Relaxed structures from a DFT study of Nb on Si's site at the Frank partial of vacancy type in Si (Fd-3m)

They can include metastable forms and reference structures, such as a clean host or a free molecule. Learned potentials proposed many of the starting structures, and made any amorphous part.

The defect in the perfect supercell (NbSi575, charge -1, net moment 2 μB), relaxed in r2SCAN:
576
Lattice="20.0042 -18.8602 0 20.0042 18.8602 0 0 0 15.3993" pbc="T T T"
Si 20.005 -16.503 0
Si 22.226 -15.717 0.001
Si 15.559 -13.359 0.001
Si 22.227 -13.36 0.001
Si 17.781 -12.573 0
Si 24.448 -12.574 0
Si 11.113 -10.216 0
Si 17.782 -10.216 0
Si 24.45 -10.216 0.001
Si 13.336 -9.43 0
Si 20.004 -9.431 0
Si 26.671 -9.429 -0.001
Si 13.336 -7.073 -0.001
Si 20.002 -7.074 0
Si 26.645 -7.068 0.02
Si 8.891 -6.286 0
Si 15.558 -6.287 0
Si 22.223 -6.288 0
Si 28.858 -6.29 0.013
Si 8.891 -3.929 0
Si 15.559 -3.93 0
Si 22.227 -3.93 0
Si 28.896 -3.93 -0.001
Si 4.444 -3.143 0
Si 11.114 -3.143 0
Si 17.782 -3.145 0
Si 24.449 -3.145 0
Si 31.107 -3.107 0.013
Si 4.445 -0.786 0
Si 11.114 -0.786 0
Si 17.782 -0.788 0
Si 24.45 -0.787 0
Si 31.104 -0.761 0.02
Si 37.788 -0.786 0
Si 0 0 0.001
Si 6.668 0 0
Si 13.336 0.001 0
Si 20.005 -0.001 0
Si 26.673 0 -0.001
Si 33.339 0 -0.001
Si 6.668 2.356 0
Si 13.336 2.358 -0.001
Si 20.004 2.357 0
Si 26.672 2.357 0
Si 33.34 2.357 0
Si 8.891 3.143 0.001
Si 15.561 3.141 0
Si 22.227 3.143 0
Si 28.894 3.147 0
Si 35.563 3.145 0
Si 8.892 5.499 -0.001
Si 15.56 5.497 0
Si 22.227 5.501 -0.001
Si 28.894 5.503 -0.001
Si 11.114 6.291 0.001
Si 17.781 6.287 0
Si 24.449 6.288 0
Si 31.117 6.287 -0.001
Si 17.78 8.645 -0.001
Si 24.449 8.645 0
Si 13.35 9.4 0.021
Si 20.003 9.431 0
Si 26.672 9.432 0
Si 20.008 11.789 0
Si 26.673 11.789 0
Si 15.591 12.57 0.022
Si 22.229 12.573 0
Si 22.226 14.931 -0.001
Si 17.777 15.715 0.001
Si 13.408 11.737 0.11
Si 18.891 -15.718 1.925
Si 18.892 -13.361 1.925
Si 25.563 -13.358 1.925
Si 14.447 -12.572 1.925
Si 21.114 -12.575 1.925
Si 14.447 -10.216 1.925
Si 21.114 -10.218 1.926
Si 27.785 -10.214 1.923
Si 10.002 -9.429 1.924
Si 16.669 -9.43 1.925
Si 23.335 -9.431 1.926
Si 10.003 -7.072 1.924
Si 16.668 -7.073 1.925
Si 23.321 -7.073 1.933
Si 30.007 -7.071 1.919
Si 12.225 -6.286 1.924
Si 18.891 -6.289 1.925
Si 25.536 -6.287 1.937
Si 32.233 -6.29 1.948
Si 5.557 -3.928 1.924
Si 12.225 -3.929 1.924
Si 18.893 -3.932 1.924
Si 25.558 -3.929 1.928
Si 32.227 -3.93 1.919
Si 7.78 -3.143 1.925
Si 14.447 -3.144 1.924
Si 21.115 -3.145 1.925
Si 27.783 -3.144 1.921
Si 34.449 -3.146 1.922
Si 1.113 -0.786 1.925
Si 7.78 -0.786 1.925
Si 14.448 -0.786 1.924
Si 21.116 -0.787 1.924
Si 27.782 -0.785 1.927
Si 34.45 -0.788 1.923
Si 3.335 0.001 1.925
Si 10.002 -0.001 1.925
Si 16.671 -0.003 1.924
Si 23.339 -0.001 1.924
Si 29.998 0.023 1.937
Si 36.673 -0.002 1.924
Si 3.335 2.358 1.925
Si 10.003 2.356 1.925
Si 16.671 2.354 1.925
Si 23.338 2.357 1.924
Si 30 2.374 1.933
Si 36.673 2.356 1.925
Si 5.557 3.144 1.925
Si 12.225 3.142 1.926
Si 18.893 3.143 1.925
Si 25.561 3.144 1.924
Si 32.228 3.146 1.925
Si 12.227 5.498 1.925
Si 18.893 5.5 1.924
Si 25.561 5.501 1.924
Si 32.229 5.502 1.925
Si 7.781 6.289 1.924
Si 14.457 6.264 1.938
Si 21.116 6.287 1.924
Si 27.783 6.289 1.924
Si 14.456 8.612 1.936
Si 21.116 8.645 1.924
Si 27.783 8.646 1.924
Si 10.004 9.432 1.922
Si 16.671 9.429 1.926
Si 23.338 9.431 1.925
Si 16.703 11.79 1.936
Si 23.341 11.789 1.925
Si 18.917 12.572 1.937
Si 25.562 12.575 1.924
Si 18.895 14.931 1.925
Si 21.117 15.717 1.926
Si 20.004 -16.504 3.85
Si 22.226 -15.717 3.85
Si 15.558 -13.361 3.85
Si 22.227 -13.359 3.85
Si 17.78 -12.575 3.85
Si 24.45 -12.573 3.85
Si 11.113 -10.215 3.85
Si 17.78 -10.217 3.85
Si 24.45 -10.215 3.85
Si 13.335 -9.43 3.85
Si 26.673 -9.429 3.849
Si 13.334 -7.073 3.849
Si 26.669 -7.07 3.85
Si 8.893 -6.286 3.849
Si 15.556 -6.287 3.849
Si 28.896 -6.289 3.845
Si 8.892 -3.929 3.849
Si 15.558 -3.93 3.849
Si 28.895 -3.93 3.847
Si 35.561 -3.931 3.848
Si 11.114 -3.143 3.85
Si 17.781 -3.147 3.849
Si 31.119 -3.144 3.845
Si 11.114 -0.786 3.85
Si 17.783 -0.791 3.848
Si 31.114 -0.784 3.849
Si 37.785 -0.788 3.849
Si -0.001 -0.001 3.85
Si 6.669 0.001 3.85
Si 13.337 -0.001 3.85
Si 20.004 -0.001 3.849
Si 33.338 -0.002 3.849
Si 6.67 2.359 3.85
Si 20.005 2.356 3.849
Si 33.338 2.356 3.85
Si 8.892 3.145 3.85
Si 22.227 3.143 3.849
Si 35.561 3.142 3.85
Si 8.893 5.503 3.849
Si 22.228 5.501 3.848
Si 11.116 6.288 3.849
Si 24.45 6.288 3.849
Si 31.116 6.288 3.85
Si 11.115 8.646 3.848
Si 17.783 8.643 3.85
Si 24.451 8.645 3.849
Si 13.339 9.43 3.847
Si 26.672 9.433 3.848
Si 26.676 11.79 3.848
Si 15.56 12.571 3.847
Si 17.78 15.714 3.849
Si 20.002 -9.432 3.85
Si 19.995 -7.074 3.853
Si 22.214 -6.287 3.855
Si 22.224 -3.93 3.851
Si 4.447 -3.142 3.85
Si 24.447 -3.143 3.851
Si 4.447 -0.785 3.85
Si 24.448 -0.785 3.851
Si 26.671 0.001 3.851
Si 13.338 2.355 3.85
Si 26.671 2.359 3.851
Si 15.564 3.131 3.855
Si 28.89 3.155 3.855
Si 15.566 5.485 3.858
Si 28.892 5.509 3.853
Si 17.784 6.285 3.852
Si 20.007 9.429 3.851
Si 13.332 11.791 3.863
Si 20.021 11.787 3.858
Si 22.239 12.574 3.855
Si 22.23 14.932 3.85
Si 18.891 -15.718 5.775
Si 18.892 -13.361 5.775
Si 25.563 -13.358 5.775
Si 14.446 -12.574 5.774
Si 21.115 -12.574 5.775
Si 14.446 -10.217 5.774
Si 21.115 -10.217 5.775
Si 27.785 -10.213 5.775
Si 10.002 -9.428 5.775
Si 16.668 -9.431 5.775
Si 23.337 -9.43 5.775
Si 10.003 -7.072 5.775
Si 16.663 -7.074 5.775
Si 23.335 -7.072 5.775
Si 30.005 -7.07 5.774
Si 12.225 -6.287 5.775
Si 18.883 -6.288 5.775
Si 25.558 -6.288 5.775
Si 32.23 -6.288 5.774
Si 5.559 -3.928 5.775
Si 12.225 -3.93 5.775
Si 18.89 -3.931 5.775
Si 25.561 -3.929 5.775
Si 32.225 -3.929 5.774
Si 7.781 -3.142 5.775
Si 14.447 -3.145 5.775
Si 21.112 -3.144 5.775
Si 27.786 -3.146 5.775
Si 34.45 -3.146 5.774
Si 1.112 -0.786 5.774
Si 7.781 -0.785 5.775
Si 14.448 -0.788 5.775
Si 21.114 -0.786 5.774
Si 27.783 -0.787 5.774
Si 34.449 -0.788 5.774
Si 3.334 0 5.775
Si 10.004 0.001 5.775
Si 16.674 -0.01 5.775
Si 23.336 0.001 5.775
Si 30.005 0.002 5.774
Si 36.672 -0.002 5.775
Si 16.676 2.343 5.774
Si 3.335 2.358 5.775
Si 10.004 2.358 5.775
Si 23.337 2.358 5.774
Si 30.003 2.36 5.774
Si 36.673 2.355 5.774
Si 5.557 3.145 5.775
Si 12.227 3.144 5.775
Si 18.895 3.14 5.775
Si 25.559 3.146 5.774
Si 32.227 3.143 5.774
Si 12.226 5.501 5.775
Si 18.896 5.498 5.775
Si 25.56 5.503 5.774
Si 32.227 5.501 5.774
Si 7.781 6.289 5.775
Si 14.451 6.284 5.775
Si 21.119 6.285 5.774
Si 27.78 6.297 5.774
Si 14.447 8.644 5.774
Si 21.119 8.642 5.774
Si 27.782 8.651 5.775
Si 10.004 9.432 5.775
Si 16.671 9.43 5.774
Si 23.341 9.43 5.774
Si 16.671 11.789 5.774
Si 23.353 11.788 5.774
Si 18.896 12.572 5.774
Si 25.571 12.575 5.775
Si 18.893 14.93 5.774
Si 21.116 15.716 5.775
Si 20.004 -16.504 7.699
Si 22.226 -15.717 7.7
Si 15.557 -13.361 7.699
Si 22.227 -13.359 7.7
Si 17.78 -12.575 7.699
Si 24.45 -12.573 7.7
Si 11.113 -10.215 7.699
Si 17.78 -10.217 7.699
Si 24.45 -10.215 7.7
Si 13.335 -9.43 7.7
Si 20.002 -9.432 7.699
Si 26.673 -9.429 7.7
Si 13.334 -7.073 7.7
Si 19.995 -7.074 7.696
Si 26.669 -7.07 7.7
Si 8.893 -6.286 7.701
Si 15.556 -6.287 7.701
Si 22.214 -6.287 7.694
Si 28.896 -6.289 7.704
Si 8.892 -3.929 7.7
Si 15.558 -3.93 7.7
Si 22.224 -3.93 7.698
Si 28.895 -3.93 7.702
Si 35.561 -3.931 7.701
Si 4.447 -3.142 7.699
Si 11.114 -3.143 7.7
Si 17.781 -3.147 7.701
Si 24.447 -3.143 7.698
Si 31.119 -3.144 7.704
Si 4.447 -0.785 7.699
Si 11.114 -0.786 7.699
Si 17.783 -0.791 7.701
Si 24.448 -0.785 7.698
Si 31.114 -0.784 7.699
Si 37.785 -0.788 7.7
Si -0.001 -0.001 7.699
Si 6.669 0.001 7.699
Si 13.337 -0.001 7.699
Si 20.004 -0.001 7.7
Si 26.671 0.001 7.698
Si 33.338 -0.002 7.7
Si 6.67 2.359 7.7
Si 13.337 2.355 7.699
Si 20.005 2.356 7.7
Si 26.671 2.359 7.698
Si 33.338 2.356 7.699
Si 8.892 3.145 7.7
Si 15.564 3.131 7.694
Si 22.227 3.143 7.7
Si 35.561 3.142 7.7
Si 28.89 3.155 7.694
Si 8.893 5.503 7.7
Si 15.566 5.485 7.691
Si 22.228 5.501 7.7
Si 28.892 5.509 7.696
Si 11.116 6.288 7.7
Si 17.784 6.285 7.698
Si 24.45 6.288 7.7
Si 31.117 6.288 7.699
Si 11.115 8.646 7.701
Si 17.782 8.644 7.699
Si 24.451 8.645 7.7
Si 13.339 9.429 7.701
Si 20.007 9.429 7.698
Si 26.672 9.434 7.701
Si 13.332 11.791 7.685
Si 20.021 11.787 7.691
Si 26.676 11.79 7.702
Si 15.56 12.571 7.701
Si 22.239 12.574 7.694
Si 22.23 14.932 7.699
Si 17.78 15.714 7.7
Si 18.891 -15.718 9.624
Si 18.892 -13.361 9.624
Si 25.563 -13.358 9.625
Si 14.447 -12.572 9.624
Si 21.114 -12.575 9.624
Si 14.447 -10.216 9.624
Si 21.114 -10.217 9.624
Si 27.785 -10.214 9.626
Si 10.002 -9.429 9.625
Si 16.669 -9.43 9.624
Si 23.335 -9.431 9.624
Si 10.003 -7.072 9.626
Si 16.668 -7.073 9.625
Si 23.321 -7.073 9.616
Si 30.007 -7.071 9.629
Si 12.225 -6.286 9.626
Si 18.891 -6.289 9.625
Si 25.536 -6.287 9.613
Si 32.233 -6.29 9.6
Si 5.557 -3.928 9.625
Si 12.225 -3.929 9.625
Si 18.893 -3.932 9.625
Si 25.558 -3.929 9.622
Si 32.227 -3.931 9.629
Si 7.779 -3.143 9.624
Si 14.447 -3.144 9.625
Si 21.115 -3.145 9.624
Si 27.783 -3.144 9.628
Si 34.449 -3.146 9.627
Si 1.113 -0.786 9.624
Si 7.78 -0.786 9.624
Si 14.448 -0.786 9.625
Si 21.116 -0.787 9.625
Si 27.782 -0.785 9.622
Si 34.45 -0.788 9.626
Si 3.335 0.001 9.624
Si 10.003 0 9.624
Si 16.671 -0.003 9.625
Si 23.339 -0.001 9.625
Si 29.998 0.023 9.612
Si 36.673 -0.002 9.625
Si 3.335 2.358 9.624
Si 10.003 2.356 9.624
Si 16.671 2.354 9.624
Si 23.338 2.357 9.625
Si 30 2.374 9.616
Si 36.673 2.356 9.624
Si 5.557 3.144 9.624
Si 12.225 3.142 9.624
Si 18.893 3.143 9.624
Si 25.561 3.144 9.624
Si 32.228 3.146 9.624
Si 12.226 5.498 9.625
Si 18.893 5.5 9.625
Si 25.561 5.501 9.625
Si 32.229 5.502 9.624
Si 7.781 6.289 9.626
Si 14.457 6.264 9.612
Si 21.116 6.287 9.624
Si 27.783 6.289 9.624
Si 14.455 8.612 9.613
Si 21.116 8.645 9.624
Si 27.783 8.646 9.625
Si 10.004 9.432 9.627
Si 16.671 9.429 9.623
Si 23.338 9.431 9.624
Si 16.703 11.79 9.613
Si 23.341 11.789 9.625
Si 18.917 12.572 9.612
Si 25.562 12.575 9.625
Si 18.895 14.931 9.624
Si 21.116 15.717 9.623
Si 13.407 11.737 11.439
Si 20.005 -16.503 11.549
Si 22.226 -15.717 11.549
Si 15.559 -13.359 11.549
Si 22.227 -13.36 11.549
Si 17.781 -12.573 11.549
Si 24.448 -12.574 11.549
Si 11.113 -10.216 11.549
Si 17.782 -10.216 11.549
Si 24.45 -10.216 11.549
Si 13.336 -9.43 11.549
Si 20.004 -9.431 11.55
Si 13.336 -7.073 11.55
Si 20.002 -7.074 11.55
Si 26.645 -7.068 11.529
Si 8.891 -6.286 11.55
Si 15.558 -6.287 11.55
Si 22.224 -6.288 11.549
Si 28.858 -6.29 11.535
Si 8.891 -3.929 11.549
Si 15.559 -3.93 11.55
Si 22.227 -3.93 11.549
Si 4.444 -3.143 11.549
Si 11.114 -3.143 11.55
Si 17.782 -3.145 11.55
Si 24.449 -3.145 11.549
Si 31.107 -3.108 11.535
Si 4.445 -0.786 11.549
Si 11.114 -0.786 11.549
Si 17.782 -0.788 11.549
Si 24.45 -0.787 11.549
Si 31.104 -0.761 11.528
Si 37.787 -0.786 11.55
Si 0 0 11.548
Si 6.668 -0.001 11.549
Si 13.336 0.001 11.55
Si 20.005 -0.001 11.549
Si 26.673 0 11.549
Si 6.668 2.356 11.549
Si 13.336 2.358 11.55
Si 20.004 2.357 11.549
Si 26.672 2.358 11.549
Si 33.34 2.357 11.549
Si 8.891 3.143 11.549
Si 15.561 3.141 11.55
Si 22.227 3.143 11.549
Si 28.894 3.147 11.549
Si 35.563 3.145 11.549
Si 15.56 5.497 11.549
Si 22.227 5.501 11.549
Si 28.894 5.503 11.549
Si 11.114 6.291 11.549
Si 17.781 6.287 11.549
Si 24.449 6.287 11.549
Si 31.117 6.287 11.549
Si 17.78 8.645 11.549
Si 24.45 8.645 11.549
Si 13.35 9.401 11.527
Si 20.003 9.431 11.549
Si 26.672 9.432 11.549
Si 20.007 11.789 11.549
Si 26.673 11.789 11.549
Si 15.591 12.569 11.527
Si 22.229 12.573 11.55
Si 22.226 14.931 11.55
Si 17.777 15.715 11.548
Si 26.671 -9.429 11.55
Si 28.896 -3.931 11.55
Si 35.56 -3.932 11.551
Si 33.339 0 11.55
Si 8.892 5.499 11.55
Si 11.114 8.647 11.551
Si 18.899 -15.708 13.474
Si 18.897 -13.353 13.474
Si 25.551 -13.374 13.474
Si 14.447 -12.574 13.474
Si 21.119 -12.57 13.474
Si 14.447 -10.217 13.474
Si 21.118 -10.214 13.474
Si 27.769 -10.245 13.474
Si 10.002 -9.429 13.474
Si 16.67 -9.431 13.474
Si 23.34 -9.428 13.474
Si 10.002 -7.072 13.474
Si 16.669 -7.073 13.474
Si 23.338 -7.071 13.474
Si 29.869 -7.12 13.474
Si 12.225 -6.286 13.474
Si 18.891 -6.288 13.474
Si 25.56 -6.288 13.475
Nb 32.228 -6.286 13.474
Si 5.557 -3.928 13.474
Si 12.225 -3.929 13.474
Si 18.893 -3.931 13.474
Si 25.562 -3.93 13.474
Si 32.227 -3.784 13.474
Si 7.779 -3.142 13.474
Si 14.447 -3.144 13.474
Si 21.115 -3.144 13.474
Si 27.785 -3.145 13.474
Si 34.467 -3.111 13.474
Si 1.109 -0.789 13.474
Si 7.78 -0.785 13.474
Si 14.448 -0.786 13.474
Si 21.116 -0.787 13.474
Si 27.785 -0.787 13.474
Si 34.475 -0.764 13.474
Si 3.33 -0.005 13.474
Si 10.003 0.001 13.474
Si 16.671 -0.002 13.474
Si 23.339 -0.001 13.474
Si 30.007 0.002 13.474
Si 36.688 0.02 13.474
Si 3.329 2.351 13.474
Si 10.003 2.358 13.474
Si 16.671 2.354 13.474
Si 23.338 2.357 13.474
Si 30.005 2.358 13.474
Si 36.684 2.371 13.474
Si 5.55 3.133 13.474
Si 12.225 3.147 13.474
Si 18.893 3.143 13.474
Si 25.561 3.144 13.474
Si 32.228 3.143 13.474
Si 12.226 5.504 13.474
Si 18.892 5.501 13.474
Si 25.561 5.501 13.474
Si 32.229 5.5 13.474
Si 7.765 6.267 13.474
Si 14.45 6.289 13.474
Si 21.115 6.287 13.474
Si 27.783 6.29 13.474
Si 14.447 8.644 13.474
Si 21.115 8.645 13.474
Si 27.783 8.647 13.474
Si 9.976 9.404 13.475
Si 16.668 9.431 13.474
Si 23.338 9.431 13.474
Si 16.668 11.788 13.474
Si 23.341 11.788 13.474
Si 18.89 12.57 13.474
Si 25.562 12.575 13.474
Si 18.888 14.928 13.474
Si 21.111 15.714 13.474
Si 35.56 -3.931 15.397
Si 11.114 8.647 15.397
